Relaxed surfaces of K3TmV2O8 (P-3m1)

Miller indices refer to the conventional cell with roughly a = 5.9 Å, c = 7.6 Å. A slab's termination, or an adsorbate's site, needn't be the most stable one. Unless it was free, the lattice is the bulk crystal's, which may come from another functional.

A (0001) slab (12 K, 32 O, 4 Tm and 8 V atoms), relaxed in r2SCAN+rVV10 with the first 26 atoms held:
56
Lattice="5.8377 0 0 0 10.1112 0 0 0 30.3974" pbc="T T F"
K 2.919 1.685 12.797
O 0 1.754 12.813
O 1.4 4.179 12.813
O 4.437 4.179 12.813
K 0 6.741 12.797
O 2.919 6.809 12.813
O 1.519 9.234 12.813
O 4.319 9.234 12.813
V 0 3.37 13.437
V 2.919 8.426 13.437
O 0 3.37 15.082
O 2.919 8.426 15.082
K 0 0 15.199
K 2.919 5.056 15.199
O 2.919 1.685 15.316
O 0 6.741 15.316
V 2.919 1.685 16.96
V 0 6.741 16.96
O 1.519 0.877 17.584
O 4.319 0.877 17.584
O 2.919 3.302 17.584
K 0 3.37 17.601
O 1.4 5.932 17.584
O 4.437 5.932 17.584
O 0 8.358 17.584
K 2.919 8.426 17.601
O 2.919 1.514 7.904
O 0 7.07 7.962
K 0 9.884 7.97
V 2.919 1.596 9.538
V 0 6.775 9.574
K 0 3.423 10.026
O 1.503 0.777 10.129
O 4.334 0.777 10.129
O 2.919 3.2 10.204
O 1.393 5.925 10.161
O 4.445 5.925 10.161
K 2.919 8.328 10.185
O 0 8.338 10.313
Tm 2.919 5.028 11.44
Tm 0 0.008 11.541
Tm 2.919 5.048 18.856
Tm 0 0.028 18.958
O 2.919 6.829 20.084
O 0 1.856 20.193
K 0 6.839 20.213
O 1.526 9.242 20.236
O 4.312 9.242 20.236
O 1.415 4.278 20.269
O 4.422 4.278 20.269
K 2.919 1.633 20.372
V 2.919 8.392 20.823
V 0 3.46 20.859
K 2.919 5.283 22.427
O 2.919 8.097 22.435
O 0 3.542 22.494

A (01-12) slab (12 K, 32 O, 4 Tm and 8 V atoms), relaxed in r2SCAN+rVV10 with the first 26 atoms held:
56
Lattice="5.8377 0 0 0 12.5409 0 0 0 28.3312" pbc="T T F"
K 2.919 2.78 11.73
O 0 2.825 11.784
O 1.4 7.76 12.122
O 4.437 7.76 12.122
V 0 8.782 12.097
K 0 0 12.67
Tm 2.919 6.27 12.67
V 0 3.759 13.244
O 1.4 4.78 13.219
O 4.437 4.78 13.219
O 0 9.716 13.556
K 2.919 9.761 13.61
O 2.919 1.29 13.761
O 0 2.787 14.57
K 0 6.856 14.721
O 2.919 6.901 14.775
V 2.919 0.317 15.087
O 1.519 11.837 15.112
O 4.319 11.837 15.112
K 2.919 4.076 15.661
Tm 0 10.347 15.661
V 2.919 7.835 16.235
O 1.519 8.857 16.21
O 4.319 8.857 16.21
O 2.919 1.251 16.547
K 0 1.296 16.601
O 2.919 5.753 7.916
K 0 11.293 8.69
O 2.919 11.135 8.848
V 2.919 4.7 9.149
O 1.49 3.714 9.23
O 4.348 3.714 9.23
Tm 0 2.261 9.762
K 2.919 8.786 10.011
O 1.468 0.671 10.052
O 4.369 0.671 10.052
V 2.919 12.219 10.131
K 0 5.746 10.39
O 2.919 5.658 10.624
O 0 9.661 10.695
O 2.919 11.318 11.545
O 0 5.299 16.786
O 2.919 6.956 17.636
O 0 10.959 17.707
K 2.919 10.871 17.941
V 0 4.398 18.2
O 1.45 3.405 18.28
O 4.387 3.405 18.28
K 0 7.831 18.32
Tm 2.919 1.815 18.569
O 1.429 0.362 19.101
O 4.408 0.362 19.101
V 0 11.917 19.182
O 0 5.482 19.483
K 2.919 5.324 19.641
O 0 10.864 20.415

A (0001) slab (18 K, 48 O, 6 Tm and 12 V atoms), relaxed in r2SCAN+rVV10 with the first 34 atoms held:
84
Lattice="5.8377 0 0 0 10.1112 0 0 0 37.816" pbc="T T F"
O 0 3.37 15.082
O 2.919 8.426 15.082
K 0 0 15.199
K 2.919 5.056 15.199
O 2.919 1.685 15.316
O 0 6.741 15.316
V 2.919 1.685 16.96
V 0 6.741 16.96
O 1.519 0.877 17.584
O 4.319 0.877 17.584
O 2.919 3.302 17.584
K 0 3.37 17.601
O 1.4 5.932 17.584
O 4.437 5.932 17.584
O 0 8.358 17.584
K 2.919 8.426 17.601
Tm 0 0 18.908
Tm 2.919 5.056 18.908
K 2.919 1.685 20.215
O 0 1.754 20.232
O 1.4 4.179 20.232
O 4.437 4.179 20.232
K 0 6.741 20.215
O 2.919 6.809 20.232
O 1.519 9.234 20.232
O 4.319 9.234 20.232
V 0 3.37 20.856
V 2.919 8.426 20.856
O 0 3.37 22.5
O 2.919 8.426 22.5
K 0 0 22.617
K 2.919 5.056 22.617
O 2.919 1.685 22.734
O 0 6.741 22.734
O 2.919 1.569 7.92
O 0 7.209 7.983
K 0 9.951 7.98
V 2.919 1.62 9.556
V 0 6.824 9.579
K 0 3.457 10.033
O 1.504 0.788 10.129
O 4.333 0.788 10.129
O 1.392 5.944 10.114
O 4.446 5.944 10.114
O 2.919 3.216 10.245
K 2.919 8.36 10.159
O 0 8.344 10.406
Tm 2.919 5.086 11.419
Tm 0 0.061 11.566
O 0 1.883 12.736
O 2.919 6.918 12.697
K 2.919 1.77 12.811
O 1.403 4.287 12.831
O 4.434 4.287 12.831
K 0 6.793 12.801
O 1.523 9.347 12.884
O 4.315 9.347 12.884
V 0 3.468 13.434
V 2.919 8.49 13.441
V 2.919 1.587 24.382
V 0 6.677 24.375
O 1.396 5.82 24.932
O 4.441 5.82 24.932
O 1.515 0.768 24.985
O 4.322 0.768 24.985
K 0 3.286 25.005
K 2.919 8.374 25.015
O 2.919 3.173 25.08
O 0 8.249 25.119
Tm 2.919 4.995 26.25
Tm 0 10.081 26.397
O 2.919 6.823 27.41
O 0 1.84 27.571
O 1.415 4.267 27.687
O 4.423 4.267 27.687
K 0 6.807 27.657
O 1.527 9.223 27.702
O 4.311 9.223 27.702
K 2.919 1.599 27.783
V 2.919 8.342 28.238
V 0 3.435 28.26
K 2.919 5.216 29.836
O 2.919 7.957 29.833
O 0 3.487 29.896
